Relaxed structures: P42/mnm SnO2(110) on Pmn21 Ag3PS4(100)

2 cells of SnO2(110) on 1 of Ag3PS4(100), with [001] along [001]; the film is strained by +2.0% and +1.2% in the plane and −0.3% along its normal. The learned potential PET-MAD placed the film on the substrate, for up to three pairs of terminations. DFT then relaxed up to 6 Å on each side of the interface, with the rest of the substrate held and the rest of the film rigid, and the same atoms of each slab alone.

The interface (18 Ag, 48 O, 6 P, 24 S and 24 Sn atoms), relaxed in r2SCAN+rVV10:
120
Lattice="6.4887 0 0 0 6.8547 0 0 0 56" pbc="T T F"
S 2.306 4.721 6.726
Ag 2.639 2.482 7.341
S 5.258 5.432 8.059
P 3.236 5.496 8.349
S 2.385 0.536 8.607
Ag 6.286 0.552 9.027
S 2.688 4.559 10.131
Ag 3.548 2.122 10.19
Ag 0.139 4.883 10.3
S 5.987 2.406 10.614
P 0.167 1.339 12.268
S 2.207 1.321 12.268
Ag 3.223 5.852 12.268
S 5.789 6.331 12.268
S 6.021 2.363 13.943
Ag 0.337 4.81 13.954
Ag 3.581 2.045 14.36
S 2.776 4.492 14.371
S 2.545 0.523 16.046
Ag 6.468 1.003 16.046
P 3.411 5.516 16.046
S 5.451 5.534 16.046
Ag 3.581 2.045 17.733
S 2.776 4.492 17.721
S 6.021 2.363 18.15
Ag 0.337 4.81 18.138
P 0.167 1.339 19.825
S 2.207 1.321 19.825
Ag 3.223 5.852 19.825
S 5.789 6.331 19.825
S 6.021 2.363 21.5
Ag 0.337 4.81 21.512
Ag 3.581 2.045 21.917
S 2.776 4.492 21.928
Ag 0.059 0.953 23.547
S 5.462 5.519 23.519
P 3.428 5.517 23.621
S 2.608 0.557 23.686
S 2.857 4.498 25.358
S 6 2.492 25.503
Ag 3.375 1.927 25.681
Ag 0.463 4.918 25.651
S 5.387 6.534 26.743
P 6.389 1.419 27.214
Ag 2.647 5.761 27.618
S 1.847 1.45 27.784
Ag 5.5 4.582 28.101
S 5.14 2.305 28.651
O 2.432 5.61 29.888
O 5.654 5.783 29.983
O 0.795 3.51 31.085
O 4.008 3.514 31.126
Sn 0.807 5.647 31.138
O 0.826 0.921 31.16
O 3.971 0.918 31.219
Sn 5.652 2.176 31.191
Sn 4.022 5.654 31.171
Sn 2.399 2.236 31.308
O 2.398 5.621 32.502
O 5.659 5.623 32.517
O 5.653 2.225 33.242
O 2.397 2.248 33.301
Sn 5.649 5.646 34.546
O 0.785 0.129 34.561
O 4.022 0.128 34.555
Sn 0.774 2.221 34.581
Sn 4.032 2.22 34.574
O 0.782 4.312 34.576
O 4.025 4.312 34.567
Sn 2.402 5.644 34.55
O 2.404 2.219 35.847
O 5.648 2.219 35.847
O 2.404 5.644 36.609
O 5.648 5.644 36.609
O 0.78 0.896 37.902
O 4.024 0.896 37.902
Sn 2.403 2.218 37.903
Sn 5.647 2.218 37.903
O 0.781 3.54 37.904
O 4.025 3.54 37.904
Sn 0.781 5.645 37.903
Sn 4.026 5.645 37.903
O 2.404 5.646 39.197
O 5.648 5.646 39.197
O 2.404 2.217 39.959
O 5.648 2.217 39.959
O 0.781 0.113 41.254
O 4.025 0.113 41.254
Sn 0.781 2.218 41.253
Sn 4.026 2.218 41.253
O 0.78 4.324 41.252
O 4.024 4.324 41.252
Sn 2.403 5.646 41.253
Sn 5.647 5.646 41.253
O 2.404 2.219 42.547
O 5.648 2.219 42.547
O 2.404 5.644 43.309
O 5.648 5.644 43.309
O 0.78 0.876 44.586
O 4.025 0.876 44.586
Sn 2.403 2.216 44.633
Sn 5.647 2.216 44.633
O 0.781 3.556 44.588
O 4.025 3.556 44.588
Sn 0.781 5.643 44.554
Sn 4.025 5.643 44.554
O 2.403 5.644 45.864
O 5.648 5.644 45.864
O 2.403 2.215 46.675
O 5.647 2.215 46.675
Sn 2.402 5.641 47.861
Sn 5.646 5.641 47.861
O 0.78 0.048 48.108
O 4.025 0.048 48.108
Sn 0.778 2.214 48.108
Sn 4.023 2.214 48.108
O 0.781 4.378 48.106
O 4.025 4.378 48.106
O 2.4 2.218 49.26
O 5.644 2.218 49.26

The strained slab of P42/mnm SnO2(110) alone (48 O and 24 Sn atoms), relaxed in r2SCAN+rVV10:
72
Lattice="6.4887 0 0 0 6.8547 0 0 0 33.6" pbc="T T F"
O 2.408 5.644 7.119
O 5.652 5.644 7.119
O 0.786 0.952 8.288
O 4.031 0.953 8.289
O 0.786 3.482 8.288
O 4.031 3.481 8.288
Sn 0.786 5.644 8.271
Sn 4.03 5.644 8.271
Sn 2.408 2.217 8.524
Sn 5.653 2.217 8.524
O 2.409 5.645 9.709
O 5.653 5.645 9.709
O 2.409 2.217 10.512
O 5.653 2.217 10.512
Sn 2.409 5.645 11.743
Sn 5.654 5.645 11.743
O 0.787 0.133 11.792
O 4.032 0.133 11.791
Sn 0.787 2.218 11.825
Sn 4.031 2.218 11.825
O 0.787 4.303 11.791
O 4.032 4.303 11.791
O 2.409 2.22 13.07
O 5.654 2.22 13.07
O 2.409 5.645 13.832
O 5.653 5.645 13.832
O 0.786 0.897 15.125
O 4.03 0.897 15.125
Sn 2.408 2.219 15.126
Sn 5.653 2.219 15.126
O 0.786 3.541 15.128
O 4.03 3.541 15.128
Sn 0.787 5.646 15.126
Sn 4.031 5.646 15.126
O 2.409 5.647 16.42
O 5.654 5.647 16.42
O 2.409 2.218 17.182
O 5.653 2.218 17.182
O 0.786 0.114 18.478
O 4.03 0.114 18.478
Sn 0.787 2.219 18.476
Sn 4.031 2.219 18.476
O 0.786 4.325 18.475
O 4.03 4.325 18.475
Sn 2.408 5.646 18.476
Sn 5.653 5.646 18.476
O 2.409 2.22 19.77
O 5.654 2.22 19.77
O 2.409 5.645 20.532
O 5.653 5.645 20.532
O 0.786 0.877 21.809
O 4.03 0.877 21.809
O 0.786 3.557 21.811
O 4.031 3.557 21.811
Sn 0.787 5.644 21.777
Sn 4.031 5.644 21.777
Sn 2.408 2.217 21.856
Sn 5.653 2.217 21.856
O 2.409 5.645 23.087
O 5.653 5.645 23.087
O 2.409 2.216 23.899
O 5.653 2.216 23.899
Sn 2.408 5.642 25.084
Sn 5.652 5.642 25.084
O 0.786 0.049 25.332
O 4.03 0.049 25.332
Sn 0.784 2.215 25.331
Sn 4.028 2.215 25.331
O 0.786 4.379 25.33
O 4.031 4.379 25.33
O 2.405 2.219 26.484
O 5.65 2.219 26.484
